Relaxed surfaces of NiZn2Ga (P63/mmc)

Miller indices refer to the conventional cell with roughly a = 4.1 Å, c = 7.7 Å. A slab's termination, or an adsorbate's site, needn't be the most stable one. Unless it was free, the lattice is the bulk crystal's, which may come from another functional.

A (10-12) slab (6 Ga, 6 Ni and 12 Zn atoms), relaxed in r2SCAN:
24
Lattice="4.0641 0 0 0 10.4042 0 0 0 20.8913" pbc="T T F"
Ni 0 2.522 7.294
Ga 2.032 1.382 7.392
Zn 2.032 3.984 7.391
Ga 0 7.261 7.797
Zn 0 10.38 7.918
Zn 2.032 8.746 7.966
Zn 0 4.651 8.573
Ni 2.032 6.305 8.613
Ni 2.032 0.209 9.596
Zn 0 2.044 9.659
Ga 2.032 4.71 10.365
Zn 0 6.485 10.409
Zn 2.032 8.059 10.482
Ga 0 9.834 10.526
Zn 2.032 2.095 11.233
Ni 0 3.93 11.295
Ni 0 8.238 12.278
Zn 2.032 9.892 12.318
Zn 0 5.798 12.926
Zn 2.032 4.164 12.973
Ga 2.032 7.283 13.094
Zn 0 0.156 13.5
Ga 0 2.758 13.499
Ni 2.032 1.618 13.597

A (10-12) slab with H added as an adsorbate (12 Ga, 1 H, 12 Ni and 24 Zn atoms), relaxed in r2SCAN with the first 28 atoms held:
49
Lattice="8.1281 0 0 0 10.4042 0 0 0 20.8913" pbc="T T F"
Ni 0 2.522 6.044
Ni 4.064 2.522 6.044
Ga 2.032 1.382 6.142
Ga 6.096 1.382 6.142
Zn 2.032 3.984 6.141
Zn 6.096 3.984 6.141
Ga 0 7.261 6.547
Ga 4.064 7.261 6.547
Zn 2.032 8.746 6.716
Zn 6.096 8.746 6.716
Zn 0 10.38 6.668
Zn 4.064 10.38 6.668
Zn 0 4.651 7.323
Zn 4.064 4.651 7.323
Ni 2.032 6.305 7.363
Ni 6.096 6.305 7.363
Ni 2.032 0.209 8.346
Ni 6.096 0.209 8.346
Zn 0 2.044 8.409
Zn 4.064 2.044 8.409
Ga 2.032 4.71 9.115
Ga 6.096 4.71 9.115
Zn 0 6.485 9.159
Zn 4.064 6.485 9.159
Zn 2.032 8.059 9.232
Zn 6.096 8.059 9.232
Ga 0 9.834 9.276
Ga 4.064 9.834 9.276
Zn 2.029 2.074 10.034
Zn 6.105 2.086 9.99
Ni 0 3.932 10.038
Ni 4.066 3.937 10.029
Ni 0 8.243 11.041
Ni 4.076 8.238 11.043
Zn 2.042 9.929 10.971
Zn 6.07 9.884 11.105
Zn 2.05 4.102 11.717
Zn 6.139 4.154 11.714
Zn 0.062 5.79 11.676
Zn 4.042 5.784 11.676
Ga 6.109 7.23 11.831
Ga 2.044 7.352 11.868
Ga 0.054 2.658 12.167
Ga 4.097 2.708 12.153
Zn 0.021 0.092 12.306
Zn 4.061 0.064 12.417
Ni 6.123 1.592 12.357
Ni 2.092 1.514 12.502
H 2.697 0.497 13.509

A (10-12) slab with H added as an adsorbate (12 Ga, 1 H, 12 Ni and 24 Zn atoms), relaxed in r2SCAN with the first 28 atoms held:
49
Lattice="8.1281 0 0 0 10.4042 0 0 0 20.8913" pbc="T T F"
Ni 0 2.522 6.044
Ni 4.064 2.522 6.044
Ga 2.032 1.382 6.142
Ga 6.096 1.382 6.142
Zn 2.032 3.984 6.141
Zn 6.096 3.984 6.141
Ga 0 7.261 6.547
Ga 4.064 7.261 6.547
Zn 2.032 8.746 6.716
Zn 6.096 8.746 6.716
Zn 0 10.38 6.668
Zn 4.064 10.38 6.668
Zn 0 4.651 7.323
Zn 4.064 4.651 7.323
Ni 2.032 6.305 7.363
Ni 6.096 6.305 7.363
Ni 2.032 0.209 8.346
Ni 6.096 0.209 8.346
Zn 0 2.044 8.409
Zn 4.064 2.044 8.409
Ga 2.032 4.71 9.115
Ga 6.096 4.71 9.115
Zn 0 6.485 9.159
Zn 4.064 6.485 9.159
Zn 2.032 8.059 9.232
Zn 6.096 8.059 9.232
Ga 0 9.834 9.276
Ga 4.064 9.834 9.276
Zn 2.032 2.106 9.983
Zn 6.096 2.084 10.001
Ni 0.009 3.927 10.075
Ni 4.055 3.927 10.075
Ni 0.004 8.242 11.033
Ni 4.06 8.242 11.033
Zn 2.032 9.942 11.033
Zn 6.096 9.88 11.047
Zn 2.032 4.209 11.698
Zn 6.096 4.18 11.733
Zn 0.002 5.814 11.679
Zn 4.062 5.814 11.679
Ga 6.096 7.286 11.846
Ga 2.032 7.316 11.862
Ga 4.115 2.638 12.109
Ga 8.077 2.638 12.109
Zn 0.013 0.086 12.284
Zn 4.051 0.086 12.284
Ni 6.096 1.517 12.403
Ni 2.032 1.68 12.418
H 2.032 2.986 13.236

A (10-12) slab with N added as an adsorbate (12 Ga, 1 N, 12 Ni and 24 Zn atoms), relaxed in r2SCAN with the first 28 atoms held:
49
Lattice="8.1281 0 0 0 10.4042 0 0 0 20.8913" pbc="T T F"
Ni 0 2.522 6.044
Ni 4.064 2.522 6.044
Ga 2.032 1.382 6.142
Ga 6.096 1.382 6.142
Zn 2.032 3.984 6.141
Zn 6.096 3.984 6.141
Ga 0 7.261 6.547
Ga 4.064 7.261 6.547
Zn 2.032 8.746 6.716
Zn 6.096 8.746 6.716
Zn 0 10.38 6.668
Zn 4.064 10.38 6.668
Zn 0 4.651 7.323
Zn 4.064 4.651 7.323
Ni 2.032 6.305 7.363
Ni 6.096 6.305 7.363
Ni 2.032 0.209 8.346
Ni 6.096 0.209 8.346
Zn 0 2.044 8.409
Zn 4.064 2.044 8.409
Ga 2.032 4.71 9.115
Ga 6.096 4.71 9.115
Zn 0 6.485 9.159
Zn 4.064 6.485 9.159
Zn 2.032 8.059 9.232
Zn 6.096 8.059 9.232
Ga 0 9.834 9.276
Ga 4.064 9.834 9.276
Ni 0 3.94 9.946
Zn 2.017 2.102 10.035
Zn 6.111 2.102 10.035
Ni 4.064 3.942 10.1
Ni 0 8.178 11.017
Zn 2.046 9.939 11.004
Zn 6.082 9.939 11.004
Ni 4.064 8.279 11.066
Zn 2.174 4.209 11.747
Zn 5.954 4.209 11.747
Zn 0 5.778 11.688
Zn 4.064 5.877 11.703
Ga 2.029 7.306 11.851
Ga 6.099 7.306 11.851
Ga 4.064 2.436 12.047
Ga 0 3.139 12.167
Zn 4.064 0.015 12.368
Zn 0 10.064 12.422
Ni 1.819 1.555 12.468
Ni 6.31 1.555 12.468
N 0 1.456 13.024

A (10-12) slab with N added as an adsorbate (12 Ga, 1 N, 12 Ni and 24 Zn atoms), relaxed in r2SCAN with the first 28 atoms held:
49
Lattice="8.1281 0 0 0 10.4042 0 0 0 20.8913" pbc="T T F"
Ni 0 2.522 6.044
Ni 4.064 2.522 6.044
Ga 2.032 1.382 6.142
Ga 6.096 1.382 6.142
Zn 2.032 3.984 6.141
Zn 6.096 3.984 6.141
Ga 0 7.261 6.547
Ga 4.064 7.261 6.547
Zn 2.032 8.746 6.716
Zn 6.096 8.746 6.716
Zn 0 10.38 6.668
Zn 4.064 10.38 6.668
Zn 0 4.651 7.323
Zn 4.064 4.651 7.323
Ni 2.032 6.305 7.363
Ni 6.096 6.305 7.363
Ni 2.032 0.209 8.346
Ni 6.096 0.209 8.346
Zn 0 2.044 8.409
Zn 4.064 2.044 8.409
Ga 2.032 4.71 9.115
Ga 6.096 4.71 9.115
Zn 0 6.485 9.159
Zn 4.064 6.485 9.159
Zn 2.032 8.059 9.232
Zn 6.096 8.059 9.232
Ga 0 9.834 9.276
Ga 4.064 9.834 9.276
Zn 2.032 2.087 10.006
Zn 6.096 2.193 9.976
Ni 4.067 3.95 10.076
Ni 8.125 3.95 10.076
Zn 6.096 10.144 10.707
Ni 0.085 8.202 11.014
Ni 3.979 8.202 11.014
Zn 2.032 9.801 11.153
Zn 2.032 4.207 11.729
Zn 4.406 5.882 11.68
Zn 7.787 5.882 11.68
Zn 6.096 3.996 11.834
Ga 2.032 6.975 11.798
Ga 0.016 2.562 12.068
Ga 4.048 2.562 12.068
Ga 6.096 7.978 12.153
Ni 2.032 1.454 12.403
Ni 6.096 1.462 12.515
Zn 4.086 10.309 12.509
Zn 8.106 10.309 12.509
N 6.096 9.995 12.765

A (10-12) slab (12 Ga, 12 Ni and 24 Zn atoms), relaxed in r2SCAN with the first 28 atoms held:
48
Lattice="8.1281 0 0 0 10.4042 0 0 0 20.8913" pbc="T T F"
Ni 0 2.522 6.044
Ni 4.064 2.522 6.044
Ga 2.032 1.382 6.142
Ga 6.096 1.382 6.142
Zn 2.032 3.984 6.141
Zn 6.096 3.984 6.141
Ga 0 7.261 6.547
Ga 4.064 7.261 6.547
Zn 2.032 8.746 6.716
Zn 6.096 8.746 6.716
Zn 0 10.38 6.668
Zn 4.064 10.38 6.668
Zn 0 4.651 7.323
Zn 4.064 4.651 7.323
Ni 2.032 6.305 7.363
Ni 6.096 6.305 7.363
Ni 2.032 0.209 8.346
Ni 6.096 0.209 8.346
Zn 0 2.044 8.409
Zn 4.064 2.044 8.409
Ga 2.032 4.71 9.115
Ga 6.096 4.71 9.115
Zn 0 6.485 9.159
Zn 4.064 6.485 9.159
Zn 2.032 8.059 9.232
Zn 6.096 8.059 9.232
Ga 0 9.834 9.276
Ga 4.064 9.834 9.276
Zn 2.033 2.101 9.979
Zn 6.095 2.101 9.979
Ni 0 3.928 10.039
Ni 4.064 3.929 10.039
Ni 0 8.234 11.029
Ni 4.064 8.233 11.028
Zn 2.032 9.892 11.06
Zn 6.097 9.892 11.06
Zn 2.034 4.162 11.716
Zn 6.094 4.162 11.716
Zn 0 5.79 11.68
Zn 4.064 5.792 11.68
Ga 2.032 7.277 11.845
Ga 6.096 7.277 11.845
Zn 0 0.177 12.237
Zn 4.064 0.169 12.239
Ni 2.032 1.622 12.343
Ni 6.097 1.622 12.343
Ga 0 2.769 12.261
Ga 4.064 2.759 12.259

A (10-12) slab (12 Ga, 12 Ni and 24 Zn atoms), relaxed in HSE06+D4 with the first 28 atoms held:
48
Lattice="8.1281 0 0 0 10.4042 0 0 0 20.8913" pbc="T T F"
Ni 0 2.522 6.044
Ni 4.064 2.522 6.044
Ga 2.032 1.382 6.142
Ga 6.096 1.382 6.142
Zn 2.032 3.984 6.141
Zn 6.096 3.984 6.141
Ga 0 7.261 6.547
Ga 4.064 7.261 6.547
Zn 2.032 8.746 6.716
Zn 6.096 8.746 6.716
Zn 0 10.38 6.668
Zn 4.064 10.38 6.668
Zn 0 4.651 7.323
Zn 4.064 4.651 7.323
Ni 2.032 6.305 7.363
Ni 6.096 6.305 7.363
Ni 2.032 0.209 8.346
Ni 6.096 0.209 8.346
Zn 0 2.044 8.409
Zn 4.064 2.044 8.409
Ga 2.032 4.71 9.115
Ga 6.096 4.71 9.115
Zn 0 6.485 9.159
Zn 4.064 6.485 9.159
Zn 2.032 8.059 9.232
Zn 6.096 8.059 9.232
Ga 0 9.834 9.276
Ga 4.064 9.834 9.276
Zn 2.032 2.077 9.988
Zn 6.096 2.077 9.988
Ni 0 3.96 10
Ni 4.064 3.96 10
Ni 0 8.223 11.018
Ni 4.064 8.223 11.018
Zn 2.032 9.888 11.022
Zn 6.096 9.888 11.022
Zn 2.032 4.165 11.705
Zn 6.096 4.165 11.705
Zn 0 5.78 11.722
Zn 4.064 5.78 11.722
Ga 2.032 7.279 11.808
Ga 6.096 7.279 11.808
Ga 0 2.688 12.052
Ga 4.064 2.688 12.052
Zn 0 0.078 12.301
Zn 4.064 0.078 12.301
Ni 2.032 1.584 12.381
Ni 6.096 1.584 12.381

A (10-12) slab with N added as an adsorbate (12 Ga, 1 N, 12 Ni and 24 Zn atoms), relaxed in HSE06+D4 with the first 28 atoms held:
49
Lattice="8.1281 0 0 0 10.4042 0 0 0 20.8913" pbc="T T F"
Ni 0 2.522 6.044
Ni 4.064 2.522 6.044
Ga 2.032 1.382 6.142
Ga 6.096 1.382 6.142
Zn 2.032 3.984 6.141
Zn 6.096 3.984 6.141
Ga 0 7.261 6.547
Ga 4.064 7.261 6.547
Zn 2.032 8.746 6.716
Zn 6.096 8.746 6.716
Zn 0 10.38 6.668
Zn 4.064 10.38 6.668
Zn 0 4.651 7.323
Zn 4.064 4.651 7.323
Ni 2.032 6.305 7.363
Ni 6.096 6.305 7.363
Ni 2.032 0.209 8.346
Ni 6.096 0.209 8.346
Zn 0 2.044 8.409
Zn 4.064 2.044 8.409
Ga 2.032 4.71 9.115
Ga 6.096 4.71 9.115
Zn 0 6.485 9.159
Zn 4.064 6.485 9.159
Zn 2.032 8.059 9.232
Zn 6.096 8.059 9.232
Ga 0 9.834 9.276
Ga 4.064 9.834 9.276
Ni 0 3.942 9.936
Zn 1.985 2.099 10.031
Zn 6.143 2.099 10.031
Ni 4.064 3.966 10.091
Ni 0 8.164 11
Zn 2.026 9.937 10.991
Zn 6.102 9.937 10.991
Ni 4.064 8.264 11.052
Zn 2.177 4.205 11.749
Zn 5.951 4.205 11.749
Zn 0 5.749 11.708
Zn 4.064 5.871 11.729
Ga 2.023 7.316 11.838
Ga 6.105 7.316 11.838
Ga 4.064 2.332 11.882
Ga 0 3.068 12.122
Zn 4.064 10.322 12.415
Ni 1.817 1.51 12.462
Ni 6.311 1.51 12.462
Zn 0 9.977 12.507
N 0 1.402 12.992
